Relaxed structures from a DFT study of these cases:
- an O vacancy with 2 N in place of 2 O beside it near the interface of amorphous Al2O3 on amorphous InGaZnO4
- an O vacancy near the interface of amorphous Al2O3 on amorphous InGaZnO4

They can include metastable forms and reference structures, such as a clean host or a free molecule. Learned potentials proposed many of the starting structures, and made any amorphous part.

A periodic cell (Al52Ga20In20N2O155Zn20, charge +3, net moment 1 μB), relaxed in r2SCAN:
269
Lattice="11 0 0 0 11 0 0 0 25.6374" pbc="T T T"
Ga 8.486 3.563 -0.002
In 2.343 3.515 0.146
O 9.762 4.927 0.124
O 0.361 10.012 0.186
O 7.529 9.313 0.351
N 5.491 6.838 0.522
Zn 6.883 0.131 0.654
Zn 3.66 0.565 0.696
Ga 6.066 5.084 1.04
In 3.608 7.761 1.05
O 5.741 3.216 1.111
In 0.198 6.128 1.12
O 1.485 7.812 1.117
In 9.456 9.103 1.107
O 3.098 2.234 1.602
O 8.877 2.854 1.643
Zn 10.796 3.012 1.587
O 3.376 9.837 1.567
O 0.306 1.076 1.655
Zn 1.491 9.825 1.81
O 5.606 0.347 2.126
O 0.941 4.439 2.179
Ga 5.829 2.102 2.547
O 9.733 7.402 2.496
O 8.847 10.543 2.547
N 6.55 5.577 2.841
O 4.459 7.717 3.04
Ga 10.409 0.371 3.086
Zn 8.467 6.085 3.302
Ga 2.899 2.068 3.409
O 0.436 9.751 3.45
In 4.392 9.962 3.461
Zn 8.796 2.924 3.569
O 1.214 6.726 3.594
O 7.16 1.97 3.799
O 4.65 2.716 3.859
Ga 1.38 4.865 3.943
Ga 10.883 7.951 3.912
O 2.916 0.356 4.023
Zn 5.125 4.752 4.045
O 9.327 4.613 4.265
Zn 3.009 7.123 4.267
O 10.05 1.543 4.427
O 1.698 2.999 4.374
O 6.19 9.52 4.378
In 7.671 10.977 4.418
O 3.284 5.183 4.477
In 6.088 7.47 4.464
Zn 1.681 10.166 4.987
O 7.971 6.952 5.121
O 3.107 8.855 5.083
Ga 5.732 2.384 5.511
O 6.278 4.178 5.521
Zn 0.111 2.822 5.613
O 10.733 8.046 5.694
O 0.859 4.884 5.817
O 8.984 10.169 5.802
O 6.689 0.942 6.069
In 8.352 4.961 6.061
O 5.051 6.798 6.141
In 2.781 3.987 6.295
O 4.125 2.276 6.519
Zn 0.357 6.492 6.718
In 8.819 8.259 6.733
O 1.002 10.694 6.725
In 3.912 8.294 6.98
In 9.959 0.493 7.068
Zn 2.753 0.882 7.091
O 1.459 2.501 7.14
O 9.684 2.633 7.06
Zn 5.644 5.393 7.434
O 9.493 6.249 7.415
O 4.2 10.373 7.358
O 1.845 7.61 7.574
O 7.027 8.786 7.783
In 6.386 10.826 7.782
O 3.969 4.483 7.939
O 7.414 4.477 7.85
Ga 0.92 9.209 7.859
O 10.191 8.925 8.442
O 8.378 0.399 8.474
Ga 4.353 2.718 8.505
O 6.013 1.904 8.629
In 8.022 2.582 8.557
In 0.236 3.112 8.752
O 3.292 1.177 9.078
Zn 8.562 5.551 9.064
O 4.205 8.303 9.091
O 10.87 1.031 9.211
O 5.907 6.101 9.307
O 1.956 9.735 9.347
Ga 3.866 10.197 9.275
O 9.458 3.855 9.644
Zn 2.267 7.554 9.589
In 6.318 8.147 9.659
Zn 1.571 0.549 9.948
O 5.655 10.421 9.907
O 1.658 3.921 9.996
Ga 10.003 7.961 10.061
O 8.324 7.12 10.206
In 9.329 0.246 10.449
O 4.504 3.412 10.353
Ga 4.699 5.271 10.391
O 0.482 6.946 10.366
Zn 5.968 1.417 10.556
O 7.896 1.792 10.668
O 3.186 6.368 10.791
Ga 2.845 3.003 11.156
O 9.755 9.387 11.25
O 2.085 1.395 11.564
In 1.209 5.348 11.609
In 9.141 3.083 11.702
O 3.421 9.348 11.772
Zn 7.496 6.391 11.967
Ga 4.226 7.499 11.974
O 5.927 8.442 11.966
O 5.413 5.912 12.055
O 5.154 1.237 12.259
O 10.968 3.683 12.29
Zn 5.066 10.322 12.282
O 10.067 1.037 12.376
O 8.105 4.682 12.461
O 2.803 4.169 12.553
Ga 0.854 1.266 12.891
Ga 9.807 8.947 13.047
O 8.317 7.785 13.244
Ga 2.288 9.138 13.24
Zn 4.33 4.846 13.426
O 0.543 8.289 13.374
O 3.223 7.377 13.487
Ga 5.956 2.022 13.667
O 7.824 2.216 13.736
O 0.61 5.615 13.652
Ga 6.694 8.464 13.78
O 1.472 10.765 13.785
O 5.868 3.823 14.028
O 6.273 10.219 14.044
Al 0.032 4.011 14.085
Al 7.717 4.104 14.079
O 0.681 2.34 14.347
O 9.508 10.029 14.506
Al 0.658 7.017 14.618
In 9.331 1.142 14.772
O 9.395 3.855 14.867
O 7.434 5.603 15.076
O 3.059 9.27 15.065
O 5.718 7.629 15.22
O 4.093 5.71 15.313
Al 3.615 7.543 15.289
O 5.34 1.467 15.359
Al 1.861 10.471 15.52
O 10.205 7.29 15.567
O 3.021 3.383 15.744
Al 6.203 10.951 15.65
Al 5.785 5.732 15.825
O 1.956 6.801 15.757
O 0.649 4.252 15.999
Al 2.425 5.047 16.025
Al 8.658 6.523 16.005
Al 9.796 9.034 15.967
Al 1.347 2.502 16.053
O 7.849 0.344 16.21
O 2.182 0.981 16.271
Al 4.576 2.787 16.338
O 8.174 8.279 16.317
O 0.423 9.716 16.337
O 10.482 1.9 16.549
Al 9.782 3.612 16.677
O 5.698 4.139 16.777
O 5.537 9.784 16.786
Al 6.503 8.241 16.911
O 8.055 2.875 17.239
O 8.95 5.217 17.213
O 3.953 7.702 17.238
O 6.633 6.41 17.386
Al 7.252 4.398 17.593
O 2.71 10.187 17.74
Al 7.899 1.204 17.754
O 4.248 1.938 17.841
O 2.466 5.212 17.81
Al 4.174 9.345 17.806
O 1.518 2.586 18.036
Al 0.966 9.617 18.04
Al 2.604 1.058 18.093
Al 2.707 6.896 18.226
O 10.324 3.566 18.511
O 1.337 7.954 18.505
O 6.477 0.583 18.63
Al 10.862 1.812 18.621
O 10.18 9.121 18.57
Al 1.165 4.288 18.661
O 6.76 8.53 18.697
O 0.832 0.223 18.839
O 9.29 0.866 18.788
O 0.15 5.748 19.074
Al 7.216 6.829 19.133
Al 9.442 5.058 19.236
Al 10.687 7.467 19.2
O 7.471 4.76 19.327
Al 5.066 1.555 19.369
O 8.96 6.855 19.374
O 4.565 9.375 19.608
Al 9.482 10.341 19.648
Al 6.395 10.009 19.737
O 3.324 0.936 19.848
O 3.489 6.763 19.824
O 1.939 4.193 20.322
O 5.968 6.43 20.343
O 5.864 2.859 20.374
O 0.439 1.944 20.476
O 7.993 10.155 20.495
Al 0.981 0.226 20.711
Al 6.116 4.664 20.717
Al 4.845 7.797 20.672
O 5.543 0.37 20.84
Al 2.967 5.497 20.914
O 2.115 9.782 20.851
Al 3.78 10.542 20.886
O 9.705 4.674 20.998
O 0.117 7.533 21
O 10.467 10.347 21.079
Al 1.333 3.003 21.517
O 6.168 8.8 21.489
Al 6.472 1.674 21.672
O 4.37 4.684 21.651
Al 0.042 5.641 21.831
Al 1.744 8.265 21.798
O 1.74 6.37 21.9
O 8.173 2.101 21.964
O 3.633 8.103 22.008
Al 7.62 9.564 22.108
Al 8.711 3.814 22.158
O 7.176 4.763 22.226
O 1.04 0.454 22.542
O 2.763 2.439 22.475
O 0.578 4.067 22.668
O 3.89 10.87 22.738
Al 4.168 3.417 22.877
Al 10.626 10.23 22.86
O 7.06 0.052 23.041
O 9.088 9.006 22.959
O 5.635 2.425 23.059
Al 2.522 0.854 23.293
O 10.112 5.994 23.276
O 0.789 8.862 23.259
Al 4.202 7.874 23.629
Al 8.543 1.463 23.659
Al 6.714 5.674 23.674
Al 5.388 10.748 23.694
O 9.239 3.321 23.814
O 5.165 6.432 23.768
Al 9.389 7.461 23.835
O 9.954 0.458 24.107
O 7.691 7.069 24.225
Al 10.855 4.365 24.328
O 5.414 9.065 24.275
O 4.13 3.535 24.652
O 2.858 8.125 24.7
O 2.18 0.814 24.988
Al 5.739 2.581 24.952
O 6.884 4.49 25.024
Al 1.085 8.477 25.009
O 5.197 0.79 25.114
O 7.519 1.849 25.109
O 1.326 5.205 25.13
Al 6.578 8.078 25.187
O 0.387 2.713 25.256
O 10.328 7.759 25.308
Al 0.393 0.857 25.425

A periodic cell (Al52Ga20In20N2O155Zn20, charge +3, net moment 1 μB), relaxed in r2SCAN:
269
Lattice="11 0 0 0 11 0 0 0 25.6374" pbc="T T T"
Ga 8.515 3.549 0.011
In 2.338 3.498 0.112
O 9.75 4.941 0.135
N 5.375 6.758 0.1
O 0.354 10.03 0.186
O 7.518 9.32 0.406
Zn 6.914 0.169 0.654
Zn 3.665 0.573 0.693
Ga 6.029 5.09 0.991
In 3.565 7.76 1.029
O 5.76 3.216 1.106
In 0.187 6.125 1.125
O 1.454 7.821 1.107
In 9.468 9.107 1.126
O 3.115 2.251 1.593
O 8.902 2.818 1.643
Zn 10.82 3.004 1.598
O 3.383 9.832 1.562
O 0.344 1.068 1.669
Zn 1.494 9.877 1.8
O 5.614 0.356 2.112
O 0.925 4.447 2.196
Ga 5.841 2.108 2.549
O 9.733 7.403 2.506
O 8.864 10.557 2.545
N 6.516 5.601 2.77
O 4.522 7.638 2.925
Ga 10.429 0.374 3.098
Zn 8.453 6.084 3.294
Ga 2.902 2.075 3.398
In 4.414 9.977 3.429
O 0.452 9.749 3.45
Zn 8.811 2.917 3.568
O 1.24 6.737 3.587
O 7.175 1.965 3.791
O 4.657 2.711 3.855
Ga 1.389 4.87 3.944
Ga 10.9 7.95 3.908
O 2.924 0.355 3.992
Zn 5.143 4.739 4.026
O 9.313 4.615 4.25
Zn 3.053 7.105 4.217
O 6.208 9.502 4.316
O 10.062 1.541 4.439
O 1.708 3 4.375
In 7.679 10.974 4.409
O 3.299 5.176 4.459
In 6.09 7.471 4.476
O 3.174 8.842 5.008
Zn 1.722 10.151 4.976
O 7.963 6.933 5.111
Ga 5.723 2.378 5.518
O 6.284 4.167 5.512
Zn 0.119 2.83 5.617
O 10.728 8.036 5.686
O 0.865 4.888 5.809
O 8.985 10.163 5.793
O 6.653 0.908 6.04
In 8.36 4.939 6.064
O 5.04 6.786 6.127
In 2.787 3.983 6.29
O 4.118 2.27 6.517
Zn 0.358 6.492 6.718
In 8.822 8.252 6.734
O 1.015 10.681 6.701
In 9.966 0.501 7.046
O 9.674 2.645 7.046
In 3.907 8.289 6.966
Zn 2.744 0.882 7.094
O 1.456 2.505 7.139
O 4.184 10.363 7.338
Zn 5.646 5.389 7.441
O 9.494 6.239 7.407
O 1.851 7.62 7.551
O 7.02 8.771 7.767
In 6.388 10.818 7.775
O 3.972 4.478 7.93
O 7.412 4.474 7.852
Ga 0.919 9.214 7.86
O 8.383 0.397 8.45
O 10.192 8.916 8.436
Ga 4.353 2.715 8.512
O 6.013 1.898 8.62
In 8.022 2.578 8.564
In 0.238 3.109 8.76
O 3.294 1.167 9.071
Zn 8.567 5.543 9.067
O 4.202 8.297 9.077
O 10.882 1.016 9.178
O 5.901 6.1 9.305
O 1.954 9.733 9.346
Ga 3.865 10.19 9.262
O 9.46 3.845 9.647
Zn 2.272 7.549 9.583
In 6.317 8.145 9.662
O 5.662 10.41 9.873
Zn 1.574 0.546 9.957
O 1.664 3.917 9.996
Ga 10.006 7.952 10.062
O 8.325 7.114 10.201
O 0.486 6.932 10.342
In 9.341 0.232 10.427
O 4.502 3.41 10.352
Ga 4.704 5.269 10.404
Zn 5.977 1.385 10.553
O 7.899 1.775 10.655
O 3.19 6.368 10.791
Ga 2.846 3.003 11.167
O 9.757 9.377 11.244
O 2.094 1.391 11.568
In 1.201 5.342 11.611
In 9.142 3.054 11.717
O 3.412 9.35 11.776
Zn 7.507 6.385 11.978
Ga 4.225 7.5 11.978
O 5.918 8.451 11.964
O 5.419 5.913 12.059
O 10.082 1.019 12.33
O 5.161 1.229 12.257
O 10.977 3.659 12.286
Zn 5.036 10.32 12.329
O 8.114 4.67 12.456
O 2.805 4.177 12.556
Ga 0.852 1.253 12.891
Ga 9.803 8.956 13.052
O 8.309 7.797 13.232
Ga 2.28 9.129 13.25
Zn 4.334 4.845 13.437
O 0.534 8.285 13.372
O 3.222 7.374 13.487
O 0.565 5.615 13.631
Ga 5.961 2.013 13.672
O 7.833 2.199 13.726
Ga 6.687 8.46 13.786
O 1.472 10.758 13.793
O 5.877 3.814 14.014
Al 0.026 4 14.086
Al 7.719 4.102 14.078
O 6.255 10.215 14.055
O 0.665 2.322 14.348
O 9.506 10.033 14.514
Al 0.635 7.005 14.615
In 9.326 1.144 14.809
O 9.389 3.835 14.867
O 7.429 5.607 15.065
O 3.053 9.261 15.072
O 5.709 7.629 15.223
O 4.094 5.704 15.312
Al 3.602 7.532 15.296
O 5.336 1.466 15.365
Al 1.856 10.463 15.537
O 10.185 7.286 15.564
O 3.018 3.377 15.742
O 1.945 6.785 15.734
Al 6.19 10.947 15.663
Al 5.785 5.727 15.831
O 0.648 4.247 15.979
Al 2.422 5.042 16.03
Al 8.643 6.521 16.024
Al 9.79 9.028 15.98
Al 1.341 2.499 16.055
O 7.837 0.33 16.224
O 2.174 0.979 16.276
O 8.16 8.283 16.318
O 0.418 9.705 16.347
Al 4.565 2.779 16.354
O 10.483 1.895 16.553
Al 9.777 3.604 16.686
O 5.696 4.13 16.776
O 5.52 9.78 16.796
Al 6.49 8.239 16.913
O 8.046 2.856 17.232
O 8.931 5.194 17.204
O 3.936 7.686 17.25
O 6.63 6.407 17.382
Al 7.248 4.375 17.602
O 2.699 10.184 17.738
Al 7.892 1.195 17.766
O 2.484 5.205 17.807
Al 4.154 9.331 17.809
O 4.231 1.932 17.859
O 1.515 2.591 18.044
Al 2.584 1.049 18.103
Al 0.954 9.601 18.058
Al 2.703 6.879 18.271
O 10.311 3.552 18.517
O 1.353 7.959 18.549
O 6.461 0.592 18.639
Al 10.862 1.817 18.643
O 10.184 9.116 18.585
Al 1.184 4.301 18.682
O 6.737 8.525 18.699
O 0.832 0.221 18.85
O 9.289 0.866 18.789
O 0.155 5.747 19.008
Al 7.219 6.826 19.125
Al 9.465 5.071 19.219
O 7.455 4.735 19.333
O 8.947 6.842 19.328
Al 10.692 7.464 19.292
Al 5.038 1.547 19.389
O 4.556 9.37 19.613
Al 9.491 10.341 19.648
Al 6.385 10.014 19.725
O 3.304 0.91 19.869
O 3.498 6.743 19.859
O 1.984 4.221 20.346
O 5.823 2.865 20.399
O 5.985 6.43 20.353
O 0.465 1.955 20.486
O 7.985 10.165 20.471
Al 0.986 0.225 20.724
Al 6.131 4.667 20.715
Al 4.858 7.793 20.657
O 5.536 0.365 20.854
O 2.091 9.738 20.885
Al 3.749 10.501 20.895
O 9.723 4.728 20.989
Al 2.976 5.532 21.025
O 0.043 7.503 21.034
O 10.439 10.416 21.095
Al 1.329 3.042 21.521
O 6.186 8.791 21.497
Al 6.488 1.676 21.66
O 4.43 4.751 21.76
Al 0.085 5.763 21.813
Al 1.616 8.159 21.755
O 8.181 2.143 21.951
O 3.695 8.076 22.015
Al 8.761 3.851 22.147
O 1.839 6.33 22.086
Al 7.63 9.585 22.082
O 7.184 4.787 22.244
O 2.762 2.455 22.491
O 1.046 0.443 22.562
O 0.537 4.071 22.665
O 3.88 10.863 22.748
Al 4.183 3.405 22.881
Al 10.619 10.24 22.856
O 7.08 0.083 23.02
O 9.065 9.054 22.983
O 5.638 2.394 23.068
Al 2.521 0.863 23.294
O 10.108 5.991 23.296
O 0.736 8.841 23.27
Al 8.557 1.492 23.641
Al 4.154 7.999 23.648
Al 6.778 5.661 23.704
Al 5.405 10.805 23.658
O 9.226 3.334 23.824
Al 9.42 7.496 23.79
O 9.957 0.482 24.113
O 5.136 6.468 24.223
O 7.678 7.111 24.165
O 5.441 9.106 24.239
Al 10.848 4.41 24.307
O 4.162 3.559 24.658
O 2.84 8.225 24.721
O 2.185 0.851 24.996
Al 5.747 2.567 24.954
O 6.91 4.495 25.029
Al 1.045 8.497 25.007
O 5.204 0.79 25.116
O 7.526 1.848 25.11
O 1.329 5.21 25.148
Al 6.622 8.157 25.14
O 0.37 2.724 25.268
O 10.29 7.774 25.315
Al 0.385 0.872 25.413

A periodic cell (Al52Ga20In20N2O155Zn20, charge +1, net moment 1 μB), relaxed in r2SCAN:
269
Lattice="11 0 0 0 11 0 0 0 25.6374" pbc="T T T"
Ga 8.498 3.576 0.065
O 9.756 4.946 0.149
N 5.357 6.767 0.094
In 2.337 3.578 0.2
O 0.329 10.047 0.162
O 7.519 9.322 0.384
Zn 3.641 0.596 0.692
Zn 7.002 0.181 0.76
In 3.529 7.777 1.015
O 5.755 3.232 1.128
Ga 6.058 5.154 1.102
In 0.19 6.14 1.143
O 1.42 7.851 1.085
In 9.457 9.072 1.137
O 3.345 9.878 1.53
O 3.112 2.249 1.615
Zn 10.837 3.009 1.63
O 0.323 1.064 1.69
O 8.93 2.831 1.683
Zn 1.461 9.899 1.8
O 1.032 4.432 2.128
O 5.676 0.328 2.194
O 9.722 7.359 2.496
O 8.792 10.615 2.455
Ga 5.819 2.114 2.56
N 6.563 5.622 2.831
O 4.37 7.708 2.906
Ga 10.368 0.362 3.102
Zn 8.481 5.929 3.297
Ga 2.88 2.051 3.422
O 0.377 9.732 3.423
In 4.333 9.915 3.444
O 1.216 6.712 3.544
Zn 8.798 2.897 3.618
O 7.166 1.973 3.8
O 4.637 2.667 3.888
Ga 1.444 4.865 3.915
Ga 10.868 7.914 3.907
O 2.866 0.331 4.009
Zn 5.216 4.688 4.008
Zn 3.036 7.087 4.236
O 9.462 4.526 4.329
In 6.124 7.327 4.26
O 6.125 9.389 4.318
In 7.52 10.901 4.296
O 1.666 3.004 4.351
O 3.333 5.152 4.439
O 10.076 1.476 4.519
O 3.068 8.829 5.04
Zn 1.633 10.132 4.981
O 7.999 6.875 5.123
Ga 5.717 2.361 5.534
Zn 0.101 2.992 5.613
O 6.279 4.136 5.582
O 8.886 10.094 5.65
O 10.752 8.068 5.689
O 0.94 4.952 5.81
O 6.621 0.86 6.001
In 8.389 4.928 6.083
O 5.078 6.809 6.055
In 2.825 4.034 6.308
O 4.111 2.288 6.543
In 9.865 0.57 6.723
Zn 0.386 6.529 6.738
In 8.801 8.229 6.688
O 0.936 10.737 6.697
In 3.947 8.301 6.918
O 9.673 2.711 7.016
Zn 2.704 0.916 7.079
O 1.463 2.562 7.133
O 4.189 10.389 7.31
Zn 5.672 5.408 7.371
O 9.535 6.246 7.43
O 1.845 7.674 7.569
O 7.059 8.8 7.804
In 6.418 10.824 7.765
O 7.432 4.491 7.884
Ga 0.884 9.269 7.859
O 4.006 4.502 7.971
O 8.457 0.443 8.342
In 8.055 2.591 8.548
Ga 4.372 2.719 8.507
O 10.172 8.921 8.451
O 6.04 1.901 8.611
In 0.257 3.109 8.764
O 3.3 1.185 9.068
Zn 8.596 5.552 9.067
O 4.212 8.324 9.052
Ga 3.87 10.216 9.206
O 10.926 1.1 9.336
O 5.902 6.124 9.27
O 1.959 9.762 9.338
Zn 2.276 7.584 9.56
O 9.476 3.848 9.659
In 6.317 8.149 9.651
O 5.651 10.434 9.888
Zn 1.614 0.555 10.006
O 1.69 3.924 10.009
Ga 10.006 7.947 10.051
O 8.33 7.106 10.222
Ga 4.693 5.279 10.333
In 9.367 0.205 10.36
O 4.527 3.41 10.361
O 0.496 6.951 10.371
Zn 5.991 1.403 10.545
O 7.932 1.727 10.645
O 3.192 6.385 10.766
Ga 2.867 3.011 11.175
O 9.764 9.38 11.25
O 2.146 1.394 11.624
In 1.212 5.348 11.598
In 9.161 3.034 11.695
O 3.4 9.341 11.79
O 5.422 5.915 12.02
Zn 7.502 6.355 11.951
Ga 4.219 7.5 11.96
O 5.909 8.459 11.963
O 5.169 1.236 12.253
O 10.978 3.669 12.279
Zn 5.046 10.325 12.259
O 8.106 4.638 12.444
O 10.068 1.022 12.46
O 2.815 4.196 12.558
Ga 0.873 1.259 12.914
Ga 9.799 8.932 13.045
O 8.304 7.771 13.23
Ga 2.283 9.124 13.261
Zn 4.351 4.871 13.406
O 0.539 8.278 13.389
O 3.239 7.361 13.49
O 0.596 5.61 13.64
Ga 5.938 2.022 13.677
O 7.802 2.199 13.75
Ga 6.682 8.455 13.764
O 1.471 10.751 13.818
O 5.867 3.826 14.03
O 6.263 10.209 14.046
Al 0.048 3.999 14.071
Al 7.727 4.084 14.071
O 0.78 2.38 14.335
O 9.498 9.988 14.52
Al 0.647 6.997 14.624
In 9.323 1.103 14.74
O 9.409 3.832 14.849
O 7.44 5.587 15.066
O 3.058 9.248 15.083
O 5.718 7.616 15.219
O 4.1 5.696 15.321
Al 3.617 7.521 15.295
O 5.329 1.456 15.372
O 10.196 7.263 15.575
Al 1.864 10.452 15.552
O 1.956 6.782 15.747
Al 6.196 10.937 15.65
O 3.03 3.374 15.772
Al 5.793 5.702 15.822
O 0.653 4.248 16.014
Al 2.431 5.037 16.039
Al 8.649 6.502 16.025
Al 9.796 9.005 15.984
Al 1.356 2.497 16.055
O 7.842 0.315 16.209
O 2.185 0.972 16.287
O 8.171 8.26 16.333
Al 4.571 2.766 16.368
O 0.422 9.69 16.355
O 10.49 1.88 16.504
Al 9.789 3.584 16.666
O 5.702 4.113 16.785
O 5.526 9.771 16.787
Al 6.492 8.224 16.906
O 8.052 2.839 17.225
O 8.931 5.173 17.203
O 3.948 7.68 17.256
O 6.628 6.392 17.378
Al 7.256 4.355 17.604
O 2.703 10.172 17.737
Al 7.9 1.177 17.75
O 2.497 5.2 17.817
Al 4.165 9.326 17.808
O 4.239 1.921 17.876
O 1.516 2.581 18.048
Al 2.59 1.04 18.112
Al 0.958 9.591 18.064
Al 2.709 6.876 18.271
O 10.308 3.532 18.508
O 1.355 7.948 18.547
O 6.471 0.579 18.635
O 10.187 9.107 18.591
Al 10.87 1.809 18.651
Al 1.178 4.297 18.668
O 6.738 8.513 18.694
O 0.841 0.214 18.848
O 9.301 0.851 18.772
O 0.141 5.738 18.972
Al 7.213 6.811 19.121
Al 9.461 5.056 19.211
O 7.454 4.722 19.334
O 8.942 6.831 19.322
Al 10.689 7.449 19.285
Al 5.053 1.534 19.404
O 4.554 9.365 19.609
Al 6.388 9.997 19.735
Al 9.492 10.336 19.652
O 3.299 0.9 19.877
O 3.492 6.738 19.863
O 1.959 4.229 20.345
O 5.976 6.415 20.346
O 5.831 2.852 20.418
O 0.465 1.952 20.48
O 7.989 10.179 20.477
Al 0.999 0.222 20.724
Al 6.126 4.655 20.735
Al 4.857 7.787 20.655
O 5.533 0.36 20.846
O 2.096 9.731 20.882
Al 3.757 10.496 20.912
O 9.722 4.721 20.98
Al 2.967 5.527 21.029
O 0.048 7.487 21.021
O 10.45 10.415 21.088
Al 1.317 3.043 21.526
O 6.197 8.79 21.455
Al 6.484 1.658 21.705
O 4.417 4.739 21.758
Al 0.078 5.759 21.826
Al 1.611 8.16 21.761
O 8.175 2.165 21.977
O 3.703 8.085 22.01
O 1.838 6.332 22.093
Al 7.612 9.603 22.091
Al 8.758 3.881 22.171
O 7.174 4.802 22.262
O 1.054 0.451 22.547
O 2.757 2.465 22.482
O 0.522 4.072 22.668
O 3.886 10.884 22.76
Al 4.17 3.412 22.911
Al 10.613 10.258 22.858
O 7.037 0.102 23.004
O 9.053 9.069 22.974
O 5.63 2.411 23.094
Al 2.516 0.878 23.301
O 10.068 5.991 23.277
O 0.723 8.853 23.252
Al 8.575 1.549 23.672
Al 6.759 5.659 23.741
Al 4.15 7.989 23.652
Al 5.391 10.821 23.714
O 9.226 3.357 23.844
Al 9.392 7.502 23.785
O 9.96 0.512 24.093
O 5.12 6.464 24.188
O 7.658 7.123 24.158
O 5.436 9.107 24.222
Al 10.849 4.401 24.331
O 4.134 3.559 24.679
O 2.816 8.233 24.694
O 2.168 0.842 24.99
Al 5.739 2.592 25.002
Al 1.022 8.513 24.999
O 7.537 1.865 25.136
O 6.905 4.51 25.073
O 1.314 5.245 25.126
O 5.206 0.811 25.159
Al 6.6 8.156 25.156
O 0.385 2.739 25.285
O 10.28 7.777 25.288
Al 0.385 0.886 25.431
